Relaxed structures: C2/c Y2SiO5(11-1) on P-3m1 SrMg2Sb2(0001)

1 cell of Y2SiO5(11-1) on 4 of SrMg2Sb2(0001), with [1-10] along [1-100]; the film is strained by +2.8% and −1.3% in the plane and −0.9% along its normal. The learned potential PET-MAD placed the film on the substrate, for up to three pairs of terminations. DFT then relaxed up to 6 Å on each side of the interface, with the rest of the substrate held and the rest of the film rigid, and the same atoms of each slab alone.

The interface (24 Mg, 80 O, 24 Sb, 16 Si, 12 Sr and 32 Y atoms), relaxed in r2SCAN+rVV10:
188
Lattice="0 8.1642 0 -9.4272 0 0 0 0 57.6" pbc="T T F"
Mg -7.074 1.365 6.622
Mg -2.361 1.365 6.622
Mg -4.717 5.447 6.622
Mg -0.004 5.447 6.622
Sb -4.715 2.724 7.177
Sb -0.002 2.724 7.177
Sb -7.072 6.806 7.177
Sb -2.359 6.806 7.177
Sr -9.425 0.002 9.284
Sr -4.711 0.002 9.284
Sr -7.068 4.084 9.284
Sr -2.354 4.084 9.284
Sb -7.07 1.361 11.274
Sb -2.357 1.361 11.274
Sb -4.714 5.443 11.274
Sb 0 5.443 11.274
Mg -4.714 2.721 12.171
Mg 0 2.721 12.171
Mg -7.07 6.803 12.171
Mg -2.357 6.803 12.171
Mg -7.07 1.361 14.175
Mg -2.357 1.361 14.175
Mg -4.714 5.443 14.175
Mg 0 5.443 14.175
Sb -4.714 2.721 15.071
Sb 0 2.721 15.071
Sb -7.07 6.803 15.071
Sb -2.357 6.803 15.071
Sr -4.714 0 17.085
Sr 0 0 17.085
Sr -7.07 4.082 17.085
Sr -2.357 4.082 17.085
Sb -7.07 1.361 19.099
Sb -2.357 1.361 19.099
Sb -4.714 5.443 19.099
Sb 0 5.443 19.099
Mg -4.714 2.721 19.995
Mg 0 2.721 19.995
Mg -7.07 6.803 19.995
Mg -2.357 6.803 19.995
Mg -7.07 1.361 21.999
Mg -2.357 1.361 21.999
Mg -4.714 5.443 21.999
Mg 0 5.443 21.999
Sb -4.714 2.721 22.895
Sb 0 2.721 22.895
Sb -7.07 6.803 22.895
Sb -2.357 6.803 22.895
Sr -4.734 8.112 24.842
Sr -7.107 4.108 24.872
Sr -2.276 4.145 24.889
Sr -0.058 8.14 24.972
Sb -4.65 5.419 26.729
Sb -7.167 1.452 27.012
Sb -9.312 5.428 26.96
Sb -2.564 0.996 27.199
Mg -4.703 2.758 27.203
Mg -6.959 6.82 27.642
Mg -0.292 2.767 27.786
Mg -0.906 7.108 28.85
Y -4.127 6.731 29.426
O -6.321 7.246 29.473
O -0.846 2.3 29.596
Y -6.053 1.334 30.087
O -2.098 6.011 30.068
O -9.084 8.037 30.13
Si -9.252 1.445 30.513
O -4.018 0.421 30.634
O -7.891 2.257 30.801
Y -2.732 2.198 30.945
O -4.858 3.166 30.94
Y -7.569 6.556 31.151
O -4.79 5.856 31.398
O -9.411 5.42 31.62
Si -1.603 5.614 31.579
O -0.628 1.571 31.935
Si -5.309 4.395 31.928
O -6.417 0.163 32
O -2.105 4.129 32.144
O -6.92 4.603 32.117
O -2.064 6.832 32.556
Y -8.89 3.491 32.773
Y -4.199 7.646 32.795
O -3.083 1.395 33.078
O -4.752 4.186 33.446
Si -7.016 0.506 33.492
O -8.365 7.744 33.594
Y -1.117 0.392 33.714
O -7.291 2.067 33.739
Y -2.885 3.3 34.235
O -5.857 7.979 34.397
O -0.816 2.455 34.505
O -8.432 4.529 34.75
O -3.398 7.056 34.907
Y -6.327 3.7 34.978
O -1.953 4.863 35.611
Y -8.18 6.57 35.614
O -0.878 7.351 35.601
O -4.507 2.587 35.715
Si -2.212 6.441 35.833
O -6.212 5.585 36.18
Y -0.285 3.432 36.416
Y -5.037 7.457 36.457
O -7.176 0.172 36.72
O -7.281 2.915 36.915
O -2.28 2.461 37.093
Si -3.9 2.551 37.224
O -2.759 6.779 37.349
O -8.798 5.386 37.457
Si -7.659 1.45 37.582
O -9.278 1.541 37.712
O -4.277 1.087 37.892
O -4.385 3.83 38.083
Y -6.521 4.708 38.346
Y -1.845 0.568 38.389
O -5.345 6.58 38.622
Si -9.345 5.724 38.973
O -7.051 1.412 39.09
O -1.253 4.818 39.207
Y -3.378 5.594 39.191
O -0.175 7.303 39.192
Y -5.23 0.298 39.827
O -8.161 5.108 39.899
O -3.127 7.634 40.057
O -1.361 1.597 40.291
O -5.753 4.125 40.449
Y -8.683 0.769 40.52
O -3.234 4.419 41.142
O -4.309 1.931 41.153
Y -1.109 3.638 41.156
O -6.863 7.82 41.256
Si -4.567 3.51 41.375
O -8.568 2.654 41.722
Y -2.641 0.5 41.957
Y -7.393 4.526 41.999
O -0.104 5.405 42.261
O -0.209 8.148 42.456
O -4.636 7.694 42.635
Si -6.255 7.784 42.766
O -5.115 3.847 42.89
O -1.727 2.455 42.998
Si -0.588 6.683 43.123
O -2.207 6.774 43.254
O -6.633 6.32 43.434
O -6.741 0.899 43.625
Y -8.876 1.776 43.888
Y -4.201 5.801 43.93
O -7.701 3.649 44.163
Si -2.274 2.793 44.514
O -9.406 6.645 44.632
O -3.608 1.886 44.748
Y -5.734 2.663 44.732
O -2.531 4.371 44.733
O -1.09 2.177 45.441
Y -7.586 5.531 45.369
O -5.483 4.702 45.598
O -3.689 6.834 45.804
O -8.087 1.185 45.923
Y -1.634 5.963 46.064
Y -3.443 0.677 46.709
O -5.58 1.468 46.695
O -6.648 7.133 46.688
Si -6.909 0.542 46.835
O -9.201 5.058 46.906
O -1.447 7.844 47.278
Y -0.306 1.543 47.484
Y -5.01 5.67 47.623
O -2.393 2.378 47.957
O -2.575 5.133 48.015
O -6.977 4.599 48.16
O -7.532 0.912 48.318
Si -8.571 4.827 48.387
O -3.984 7.609 48.454
Si -2.882 3.69 48.821
O -9.014 3.312 48.89
O -4.515 3.729 48.874
Y -6.423 2.686 49.387
O -8.996 6.02 49.428
Y -1.786 6.946 49.362
O -0.485 0.549 49.8
O -5.858 6.604 49.892
Si -4.63 7.693 49.988
Y -7.665 7.945 50.15
O -5.437 0.916 50.204
O -2.128 3.76 50.246
Y -0.426 2.445 50.705
O -3.314 7.376 50.857
O -7.805 1.911 51.003

The strained slab of C2/c Y2SiO5(11-1) alone (80 O, 16 Si and 32 Y atoms), relaxed in r2SCAN+rVV10:
128
Lattice="0 8.1642 0 -9.4272 0 0 0 0 35.84" pbc="T T F"
O -6.097 7.32 7.105
O -1.174 1.856 7.24
Y -4.046 6.784 7.391
O -8.484 0.137 7.887
Y -6.251 1.278 7.94
O -2.374 5.449 7.858
Si -9.283 1.529 8.105
O -8.05 2.611 8.197
O -3.993 0.513 8.302
Y -2.7 2.28 8.741
O -4.924 3.207 8.667
Y -7.488 6.538 8.713
O -9.401 5.498 9.219
O -4.913 5.917 9.201
Si -1.607 5.53 9.278
O -0.501 1.616 9.638
Si -5.346 4.399 9.71
O -6.376 0.158 9.776
O -6.942 4.62 9.939
O -1.905 4.091 10.09
O -2.098 6.847 10.133
Y -8.913 3.553 10.482
Y -4.181 7.677 10.61
O -3.038 1.378 10.817
O -4.709 4.163 11.186
Si -7.005 0.518 11.259
Y -1.043 0.385 11.389
O -7.274 2.09 11.411
O -8.334 7.755 11.393
Y -2.853 3.256 12.037
O -5.825 8.042 12.17
O -0.797 2.39 12.282
O -8.435 4.521 12.498
Y -6.33 3.692 12.726
O -3.4 7.048 12.655
O -0.88 7.342 13.349
O -1.956 4.854 13.359
Y -8.182 6.561 13.362
O -4.51 2.579 13.463
Si -2.214 6.433 13.581
O -6.215 5.577 13.928
Y -0.287 3.423 14.164
Y -5.04 7.449 14.205
O -7.178 0.164 14.468
O -7.283 2.907 14.663
O -2.283 2.453 14.841
Si -3.902 2.543 14.972
O -2.762 6.77 15.096
O -8.801 5.378 15.205
Si -7.662 1.442 15.33
O -9.281 1.533 15.46
O -4.279 1.079 15.64
O -4.388 3.822 15.831
Y -1.848 0.56 16.137
Y -6.523 4.7 16.094
O -5.348 6.572 16.37
Si -9.348 5.716 16.72
O -7.053 1.404 16.838
Y -3.381 5.586 16.938
O -0.177 7.295 16.94
O -1.255 4.81 16.955
Y -5.232 0.29 17.575
O -8.164 5.1 17.647
O -3.129 7.626 17.805
O -1.363 1.589 18.039
O -5.756 4.117 18.197
Y -8.686 0.761 18.268
O -4.312 1.923 18.901
Y -1.111 3.63 18.904
O -3.236 4.411 18.89
O -6.865 7.812 19.004
Si -4.57 3.502 19.122
O -8.571 2.646 19.47
Y -2.643 0.492 19.705
Y -7.396 4.517 19.747
O -0.107 5.397 20.009
O -0.212 8.139 20.204
O -4.639 7.686 20.382
Si -6.258 7.776 20.513
O -5.118 3.839 20.638
O -1.73 2.447 20.746
Si -0.591 6.675 20.871
O -2.21 6.766 21.002
O -6.635 6.312 21.181
O -6.743 0.891 21.373
Y -8.879 1.768 21.636
Y -4.204 5.793 21.678
O -7.704 3.641 21.911
Si -2.276 2.785 22.262
O -9.409 6.637 22.38
O -3.611 1.878 22.496
Y -5.737 2.654 22.48
O -2.533 4.363 22.481
Y -7.588 5.523 23.117
O -1.092 2.169 23.189
O -5.485 4.694 23.346
O -3.691 6.826 23.552
O -8.09 1.177 23.671
Y -1.636 5.955 23.812
O -5.583 1.46 24.443
O -6.651 7.125 24.436
Y -3.446 0.669 24.456
Si -6.912 0.534 24.582
O -9.203 5.049 24.654
O -1.449 7.835 25.026
Y -0.309 1.535 25.232
Y -5.012 5.662 25.371
O -2.396 2.37 25.705
O -2.578 5.125 25.763
O -6.979 4.591 25.908
O -7.534 0.904 26.066
Si -8.574 4.819 26.134
O -3.987 7.601 26.201
O -9.017 3.304 26.638
O -4.518 3.721 26.622
Si -2.885 3.682 26.568
Y -6.426 2.677 27.135
Y -1.788 6.938 27.11
O -8.998 6.012 27.176
O -0.487 0.541 27.548
O -5.861 6.596 27.64
Si -4.633 7.684 27.735
Y -7.668 7.937 27.898
O -5.44 0.907 27.952
O -2.131 3.752 27.994
Y -0.429 2.437 28.453
O -3.317 7.368 28.605
O -7.808 1.903 28.75
